Relaxed structures: Fm-3m Mg2Sn(110) on I-42m Cu2ZnGeS4(110)

4 cells of Mg2Sn(110) on 3 of Cu2ZnGeS4(110), with [001] along [1-11]; the film is strained by −3.8% and −4.3% in the plane and +2.2% along its normal. The learned potential PET-MAD placed the film on the substrate, for up to three pairs of terminations. DFT then relaxed up to 6 Å on each side of the interface, with the rest of the substrate held and the rest of the film rigid, and the same atoms of each slab alone.

The interface (36 Cu, 18 Ge, 80 Mg, 72 S, 40 Sn and 18 Zn atoms), relaxed in r2SCAN+rVV10:
264
Lattice="6.4677 0 0 -0.0908 18.2612 0 0 0 60.48" pbc="T T F"
S 5.234 5.562 7.144
S 3.047 11.649 7.144
S 0.861 17.736 7.144
Cu 5.692 3.652 7.876
Cu 3.506 9.739 7.876
Cu 1.32 15.826 7.876
S 2.104 5.486 8.981
Ge 4.291 6.004 9.035
S 6.385 11.573 8.981
Ge 2.105 12.091 9.035
S 4.199 17.66 8.981
Ge -0.081 18.178 9.035
S 6.447 2.22 9.234
S 4.261 8.307 9.234
S 2.075 14.394 9.234
Zn 1.931 3.352 9.639
Zn 6.213 9.439 9.639
Zn 4.027 15.526 9.639
Cu 1.097 5.988 10.948
Cu 5.379 12.075 10.948
Cu 3.193 18.162 10.948
S 5.361 5.361 10.959
S 3.175 11.448 10.959
S 0.989 17.535 10.959
S 3.255 2.241 11.125
Cu 5.364 3.1 11.06
S 1.069 8.328 11.125
Cu 3.177 9.187 11.06
S 5.35 14.415 11.125
Cu 0.991 15.274 11.06
Zn 0 0 12.901
S 0.002 2.342 12.901
Ge 2.141 3.043 12.901
S 2.079 5.294 12.901
Zn 4.282 6.087 12.901
S 4.284 8.429 12.901
Ge -0.045 9.131 12.901
S 6.36 11.381 12.901
Zn 2.095 12.174 12.901
S 2.097 14.516 12.901
Ge 4.236 15.218 12.901
S 4.174 17.468 12.901
S 3.241 2.269 14.705
S 1.055 8.357 14.705
S 5.337 14.444 14.705
Cu 3.234 0 14.761
Cu 5.375 3.043 14.761
S 5.382 5.313 14.817
Cu 1.048 6.087 14.761
Cu 3.188 9.131 14.761
S 3.196 11.4 14.817
Cu 5.329 12.174 14.761
Cu 1.002 15.218 14.761
S 1.01 17.487 14.817
Ge 0 0 16.622
S 6.405 2.25 16.622
Zn 2.141 3.043 16.622
S 2.143 5.385 16.622
Ge 4.282 6.087 16.622
S 4.219 8.337 16.622
Zn -0.045 9.131 16.622
S -0.043 11.472 16.622
Ge 2.095 12.174 16.622
S 2.033 14.424 16.622
Zn 4.236 15.218 16.622
S 4.238 17.559 16.622
S 5.382 5.313 18.426
S 3.196 11.4 18.426
S 1.01 17.487 18.426
Cu 3.234 0 18.482
S 3.241 2.269 18.538
Cu 5.375 3.043 18.482
Cu 1.048 6.087 18.482
S 1.055 8.357 18.538
Cu 3.188 9.131 18.482
Cu 5.329 12.174 18.482
S 5.337 14.444 18.538
Cu 1.002 15.218 18.482
Zn 0 0 20.343
S 0.002 2.342 20.343
Ge 2.141 3.043 20.343
S 2.079 5.294 20.343
Zn 4.282 6.087 20.343
S 4.284 8.429 20.343
Ge -0.045 9.131 20.343
S 6.36 11.381 20.343
Zn 2.095 12.174 20.343
S 2.097 14.516 20.343
Ge 4.236 15.218 20.343
S 4.174 17.468 20.343
S 3.241 2.269 22.147
S 1.055 8.357 22.147
S 5.337 14.444 22.147
Cu 3.234 0 22.203
Cu 5.375 3.043 22.203
Cu 1.048 6.087 22.203
Cu 3.188 9.131 22.203
Cu 5.329 12.174 22.203
Cu 1.002 15.218 22.203
S 5.382 5.313 22.259
S 3.196 11.4 22.259
S 1.01 17.487 22.259
Zn 2.155 3.063 24.044
Ge 2.075 12.177 24.033
Zn 4.191 15.246 23.999
Ge 0.035 -0.002 24.116
S 6.434 2.255 24.054
S 2.133 5.396 24.067
Ge 4.276 6.092 24.056
S 4.22 8.345 24.087
Zn -0.021 9.084 24.123
S -0.052 11.444 24.057
S 1.995 14.434 24.073
S 4.254 17.571 24.068
S 3.328 2.253 25.886
S 5.353 5.334 25.872
Cu 1.019 6.127 25.918
S 3.152 11.389 25.855
Cu 5.308 12.101 25.925
S 5.283 14.384 25.88
Cu 0.901 15.274 25.88
Cu 5.462 3.043 25.951
Cu 3.233 9.075 26.006
S 1.004 17.522 25.97
Cu 3.175 18.233 25.956
S 1.067 8.38 26.052
Zn 1.778 12.386 27.381
Zn 4.202 6.335 27.649
Ge 4.141 15.184 27.605
S 0.183 2.248 27.738
Ge 2.293 3.018 27.707
S 2.064 5.271 27.752
S 6.286 11.364 27.826
S 1.953 14.617 27.786
S 4.282 17.398 27.779
S 4.291 8.61 27.938
Ge 0.069 9.037 28.048
Zn 0.164 18.127 28.294
S 3.542 1.993 29.296
Cu 2.827 17.953 29.367
S 5.101 5.551 29.619
S 4.684 14.251 29.562
Cu 1.026 5.776 29.678
Mg 5.652 3.178 29.779
Cu 5.672 12.231 29.803
Sn 1.514 8.312 30.358
Mg 2.465 15.102 30.384
Sn 0.886 17.482 30.888
Mg 3.106 10.688 31.003
Mg 3.151 5.77 31.101
Sn 1.175 12.723 31.382
Mg 6.019 15.087 31.432
Mg 2.531 1.544 31.523
Sn 1.115 3.88 31.585
Mg 6.239 10.29 31.613
Mg 6.225 6.367 31.789
Mg 2.437 8.4 33.591
Mg 5.903 17.582 33.58
Sn 4.232 10.608 33.73
Mg 5.932 12.897 33.741
Sn 4.255 15.215 33.714
Mg 2.58 17.448 33.658
Sn 4.297 1.48 33.808
Mg 2.667 3.756 33.847
Mg 5.887 3.775 33.754
Sn 4.18 6.155 33.763
Mg 2.617 12.935 33.779
Mg 5.785 8.376 34.036
Mg 2.713 1.503 36.214
Mg 5.882 1.497 36.213
Sn 1.053 3.782 36.213
Mg 2.69 6.068 36.214
Mg 5.859 6.062 36.213
Sn 1.031 8.348 36.213
Mg 2.667 10.634 36.214
Mg 5.836 10.627 36.213
Sn 1.008 12.913 36.213
Mg 2.645 15.199 36.214
Mg 5.814 15.193 36.213
Sn 0.985 17.478 36.213
Sn 4.298 1.5 38.648
Mg 2.636 3.779 38.648
Mg 5.935 3.786 38.649
Sn 4.276 6.065 38.648
Mg 2.614 8.345 38.648
Mg 5.912 8.351 38.649
Sn 4.253 10.63 38.648
Mg 2.591 12.91 38.648
Mg 5.89 12.916 38.649
Sn 4.23 15.195 38.648
Mg 2.568 17.475 38.648
Mg 5.867 17.482 38.649
Mg 2.713 1.503 41.083
Mg 5.882 1.497 41.083
Sn 1.053 3.782 41.083
Mg 2.69 6.068 41.083
Mg 5.859 6.062 41.083
Sn 1.031 8.348 41.083
Mg 2.667 10.634 41.083
Mg 5.836 10.627 41.083
Sn 1.008 12.913 41.083
Mg 2.645 15.199 41.083
Mg 5.814 15.193 41.083
Sn 0.985 17.478 41.083
Sn 4.298 1.5 43.518
Mg 2.636 3.779 43.518
Mg 5.935 3.786 43.518
Sn 4.276 6.065 43.518
Mg 2.614 8.345 43.518
Mg 5.912 8.351 43.518
Sn 4.253 10.63 43.518
Mg 2.591 12.91 43.518
Mg 5.89 12.916 43.518
Sn 4.23 15.195 43.518
Mg 2.568 17.475 43.518
Mg 5.867 17.482 43.518
Mg 2.713 1.503 45.953
Mg 5.882 1.497 45.953
Sn 1.053 3.782 45.953
Mg 2.69 6.068 45.953
Mg 5.859 6.062 45.953
Sn 1.031 8.348 45.953
Mg 2.667 10.634 45.953
Mg 5.836 10.627 45.953
Sn 1.008 12.913 45.953
Mg 2.645 15.199 45.953
Mg 5.814 15.193 45.953
Sn 0.985 17.478 45.953
Sn 4.298 1.5 48.388
Mg 2.636 3.779 48.388
Mg 5.935 3.786 48.388
Sn 4.276 6.065 48.388
Mg 2.614 8.345 48.388
Mg 5.912 8.351 48.388
Sn 4.253 10.63 48.388
Mg 2.591 12.91 48.388
Mg 5.89 12.916 48.388
Sn 4.23 15.195 48.388
Mg 2.568 17.475 48.388
Mg 5.867 17.482 48.388
Sn 1.052 3.783 50.808
Sn 1.029 8.348 50.808
Sn 1.007 12.914 50.808
Sn 0.984 17.479 50.808
Mg 2.759 1.503 50.871
Mg 5.839 1.497 50.871
Mg 2.736 6.068 50.871
Mg 5.816 6.062 50.871
Mg 2.713 10.633 50.871
Mg 5.794 10.627 50.871
Mg 2.69 15.199 50.871
Mg 5.771 15.193 50.871
Mg 2.721 3.774 53.132
Mg 5.847 3.786 53.129
Mg 2.698 8.34 53.132
Mg 5.824 8.351 53.129
Mg 2.675 12.905 53.132
Mg 5.801 12.916 53.129
Mg 2.652 17.47 53.132
Mg 5.779 17.482 53.129
Sn 4.295 1.497 53.397
Sn 4.272 6.062 53.397
Sn 4.25 10.627 53.397
Sn 4.227 15.193 53.397

The strained slab of Fm-3m Mg2Sn(110) alone (80 Mg and 40 Sn atoms), relaxed in r2SCAN+rVV10:
120
Lattice="6.4677 0 0 -0.0908 18.2612 0 0 0 35.84" pbc="T T F"
Sn 1.109 3.795 6.803
Sn 1.086 8.36 6.802
Sn 1.063 12.925 6.802
Sn 1.041 17.491 6.803
Mg 2.656 1.518 7.083
Mg 6.053 1.506 7.082
Mg 2.633 6.083 7.083
Mg 6.03 6.072 7.082
Mg 2.61 10.648 7.083
Mg 6.007 10.637 7.082
Mg 2.587 15.213 7.083
Mg 5.984 15.203 7.082
Sn 4.355 1.514 9.375
Mg 2.649 3.792 9.357
Mg 6.039 3.8 9.357
Sn 4.332 6.079 9.375
Mg 2.626 8.357 9.357
Mg 6.016 8.365 9.357
Sn 4.309 10.644 9.375
Mg 2.604 12.923 9.357
Mg 5.993 12.931 9.357
Sn 4.287 15.21 9.375
Mg 2.581 17.488 9.357
Mg 5.971 17.496 9.357
Mg 2.771 1.518 11.833
Mg 5.939 1.511 11.832
Sn 1.111 3.797 11.832
Mg 2.748 6.083 11.833
Mg 5.917 6.077 11.832
Sn 1.088 8.362 11.832
Mg 2.725 10.648 11.833
Mg 5.894 10.642 11.832
Sn 1.066 12.928 11.832
Mg 2.702 15.214 11.833
Mg 5.871 15.207 11.832
Sn 1.043 17.493 11.832
Sn 4.356 1.514 14.267
Mg 2.694 3.794 14.267
Mg 5.993 3.8 14.267
Sn 4.334 6.08 14.267
Mg 2.671 8.359 14.267
Mg 5.97 8.366 14.267
Sn 4.311 10.645 14.267
Mg 2.649 12.925 14.267
Mg 5.948 12.931 14.267
Sn 4.288 15.21 14.267
Mg 2.626 17.49 14.267
Mg 5.925 17.496 14.267
Mg 2.771 1.518 16.702
Mg 5.939 1.511 16.702
Sn 1.111 3.797 16.702
Mg 2.748 6.083 16.702
Mg 5.917 6.077 16.702
Sn 1.088 8.362 16.702
Mg 2.725 10.648 16.702
Mg 5.894 10.642 16.702
Sn 1.066 12.928 16.702
Mg 2.702 15.214 16.702
Mg 5.871 15.207 16.702
Sn 1.043 17.493 16.702
Sn 4.356 1.514 19.137
Mg 2.694 3.794 19.137
Mg 5.993 3.8 19.137
Sn 4.334 6.08 19.137
Mg 2.671 8.359 19.137
Mg 5.97 8.366 19.137
Sn 4.311 10.645 19.137
Mg 2.649 12.925 19.137
Mg 5.948 12.931 19.137
Sn 4.288 15.21 19.137
Mg 2.626 17.49 19.137
Mg 5.925 17.496 19.137
Mg 2.771 1.518 21.572
Mg 5.939 1.511 21.572
Sn 1.111 3.797 21.572
Mg 2.748 6.083 21.572
Mg 5.917 6.077 21.572
Sn 1.088 8.362 21.572
Mg 2.725 10.648 21.572
Mg 5.894 10.642 21.572
Sn 1.066 12.928 21.572
Mg 2.702 15.214 21.572
Mg 5.871 15.207 21.572
Sn 1.043 17.493 21.572
Sn 4.356 1.514 24.007
Mg 2.694 3.794 24.007
Mg 5.993 3.8 24.007
Sn 4.334 6.08 24.007
Mg 2.671 8.359 24.007
Mg 5.97 8.366 24.007
Sn 4.311 10.645 24.007
Mg 2.649 12.925 24.007
Mg 5.948 12.931 24.007
Sn 4.288 15.21 24.007
Mg 2.626 17.49 24.007
Mg 5.925 17.496 24.007
Sn 1.11 3.798 26.427
Sn 1.087 8.363 26.427
Sn 1.064 12.928 26.427
Sn 1.042 17.494 26.427
Mg 2.816 1.517 26.49
Mg 5.897 1.511 26.49
Mg 2.794 6.083 26.49
Mg 5.874 6.077 26.49
Mg 2.771 10.648 26.49
Mg 5.851 10.642 26.49
Mg 2.748 15.213 26.49
Mg 5.829 15.207 26.49
Mg 5.904 3.8 28.748
Mg 5.882 8.366 28.748
Mg 5.859 12.931 28.748
Mg 5.836 17.496 28.748
Mg 2.778 3.789 28.751
Mg 2.756 8.354 28.751
Mg 2.733 12.92 28.751
Mg 2.71 17.485 28.751
Sn 4.353 1.511 29.016
Sn 4.33 6.077 29.016
Sn 4.307 10.642 29.016
Sn 4.285 15.207 29.016
